Relaxed crystal structures

Al3O2 (P-3m1), relaxed in r2SCAN:
{"group": "P-3m1", "cell": {"a": 2.848, "c": 8.125}, "sites": [["Al", "1a", 0, 0, 0], ["O", "2d", "1/3", "2/3", 0.1197], ["Al", "2d", "1/3", "2/3", 0.3588]]}

Li3Al6O8 (P-3m1), relaxed in r2SCAN:
{"group": "P-3m1", "cell": {"a": 2.811, "c": 22.337}, "sites": [["Li", "1a", 0, 0, 0], ["O", "2d", "1/3", "2/3", 0.0602], ["Al", "2d", "2/3", "1/3", 0.1055], ["O", "2c", 0, 0, 0.1509], ["Li", "2d", "1/3", "2/3", 0.2111], ["O", "2d", "2/3", "1/3", 0.2713], ["Al", "2c", 0, 0, 0.3168], ["O", "2d", "1/3", "2/3", 0.3606], ["Al", "2d", "1/3", "2/3", 0.4476]]}

Li4Al6O9 (P3m1), no spin, relaxed in r2SCAN:
{"group": "P3m1", "cell": {"a": 2.802, "c": 24.189}, "sites": [["Al", "1b", "1/3", "2/3", 0], ["O", "1b", "1/3", "2/3", 0.0811], ["Al", "1a", 0, 0, 0.1215], ["O", "1c", "2/3", "1/3", 0.1638], ["Li", "1b", "1/3", "2/3", 0.2189], ["O", "1a", 0, 0, 0.2749], ["Al", "1c", "2/3", "1/3", 0.3167], ["O", "1b", "1/3", "2/3", 0.3589], ["Li", "1a", 0, 0, 0.414], ["O", "1c", "2/3", "1/3", 0.47], ["Al", "1b", "1/3", "2/3", 0.5118], ["O", "1a", 0, 0, 0.554], ["Li", "1c", "2/3", "1/3", 0.609], ["O", "1b", "1/3", "2/3", 0.6651], ["Al", "1a", 0, 0, 0.7069], ["O", "1c", "2/3", "1/3", 0.749], ["Li", "1b", "1/3", "2/3", 0.8042], ["O", "1a", 0, 0, 0.86], ["Al", "1c", "2/3", "1/3", 0.9031]]}

Li2Al3O5 (P-3m1), relaxed in r2SCAN:
{"group": "P-3m1", "cell": {"a": 2.802, "c": 24.738}, "sites": [["Al", "1a", 0, 0, 0], ["O", "2d", "1/3", "2/3", 0.0411], ["Li", "2d", "2/3", "1/3", 0.0954], ["O", "2c", 0, 0, 0.1497], ["Al", "2d", "1/3", "2/3", 0.1907], ["O", "2d", "2/3", "1/3", 0.2318], ["Li", "2c", 0, 0, 0.2861], ["O", "2d", "1/3", "2/3", 0.3404], ["Al", "2d", "2/3", "1/3", 0.3816], ["O", "2c", 0, 0, 0.4213], ["Al", "1b", 0, 0, 0.5]]}

Li4Al5O8 (R3m), relaxed in r2SCAN:
{"group": "R3m", "cell": {"a": 2.806, "c": 65.877}, "sites": [["Al", "3a", 0, 0, 0.3333], ["O", "3a", 0, 0, 0.3632], ["Al", "3a", 0, 0, 0.0446], ["O", "3a", 0, 0, 0.7269], ["Li", "3a", 0, 0, 0.4136], ["O", "3a", 0, 0, 0.101], ["Al", "3a", 0, 0, 0.7829], ["O", "3a", 0, 0, 0.4652], ["Li", "3a", 0, 0, 0.1518], ["O", "3a", 0, 0, 0.8393], ["Al", "3a", 0, 0, 0.5212], ["O", "3a", 0, 0, 0.2035], ["Li", "3a", 0, 0, 0.8901], ["O", "3a", 0, 0, 0.5776], ["Al", "3a", 0, 0, 0.2595], ["O", "3a", 0, 0, 0.9417], ["Li", "3a", 0, 0, 0.6286]]}

Al3O2 (R-3m), no spin, relaxed in r2SCAN:
{"group": "R-3m", "cell": {"a": 2.841, "c": 25.742}, "sites": [["Al", "3a", 0, 0, 0], ["O", "6c", 0, 0, 0.3712], ["Al", "6c", 0, 0, 0.4467]]}
